Relaxed surfaces of LaCsCuTe3 (Cmcm)

Miller indices refer to the conventional cell with roughly a = 4.4 Å, b = 17.2 Å, c = 11.7 Å. A slab's termination, or an adsorbate's site, needn't be the most stable one. Unless it was free, the lattice is the bulk crystal's, which may come from another functional.

A (010) slab (4 Cs, 4 Cu, 4 La and 12 Te atoms), relaxed in r2SCAN+rVV10:
24
Lattice="4.44 0 0 0 12.194 0 0 0 33.0227" pbc="T T F"
Cs 0 9.145 8.434
Te 2.22 6.942 10.305
Te 2.22 11.349 10.305
Te 0 3.048 11.709
Cu 2.22 9.145 11.764
La 0 6.119 12.433
La 0 12.172 12.433
Cu 2.22 3.048 13.137
Te 0 9.145 13.266
Te 2.22 0.843 14.564
Te 2.22 5.254 14.564
Cs 2.22 9.145 16.32
Cs 0 3.048 16.703
Te 0 6.94 18.458
Te 0 11.351 18.458
Te 2.22 3.048 19.757
Cu 0 9.145 19.885
La 2.22 0.022 20.589
La 2.22 6.075 20.589
Cu 0 3.048 21.259
Te 2.22 9.145 21.314
Te 0 0.845 22.718
Te 0 5.252 22.718
Cs 2.22 3.048 24.588

A (010) slab (8 Cs, 8 Cu, 8 La and 24 Te atoms), relaxed in r2SCAN+rVV10:
48
Lattice="8.8801 0 0 0 12.194 0 0 0 33.0227" pbc="T T F"
Cs 0.007 9.145 8.376
Cs 2.282 3.048 8.881
Te 2.258 6.921 10.263
Te 6.62 6.984 10.303
Te 6.62 11.307 10.303
Te 2.258 11.369 10.263
Te 4.499 3.048 11.723
Te 8.837 3.048 11.678
Cu 2.243 9.145 11.711
Cu 6.642 9.145 11.757
La 4.443 6.118 12.45
La 8.876 6.115 12.403
La 4.443 12.173 12.45
La 8.876 12.176 12.403
Cu 2.216 3.048 13.127
Cu 6.68 3.048 13.217
Te 0.018 9.145 13.215
Te 4.424 9.145 13.261
Te 2.2 0.848 14.555
Te 6.682 0.821 14.589
Te 2.2 5.249 14.555
Te 6.682 5.276 14.589
Cs 2.21 9.145 16.305
Cs 6.668 9.145 16.308
Cs 0.01 3.048 16.718
Cs 4.432 3.048 16.714
Te 4.418 6.918 18.434
Te 4.418 11.373 18.434
Te 0.02 6.945 18.468
Te 0.02 11.346 18.468
Te 2.202 3.048 19.808
Te 6.676 3.048 19.762
Cu 4.42 9.145 19.806
Cu 0.004 9.145 19.896
La 2.224 0.018 20.62
La 6.657 0.021 20.573
La 2.224 6.079 20.62
La 6.657 6.076 20.573
Cu 4.459 3.048 21.265
Cu 8.857 3.048 21.312
Te 2.264 9.145 21.345
Te 6.601 9.145 21.3
Te 4.48 0.887 22.72
Te 4.48 5.21 22.72
Te 8.842 0.824 22.759
Te 8.842 5.272 22.759
Cs 8.818 9.145 24.142
Cs 2.213 3.048 24.647
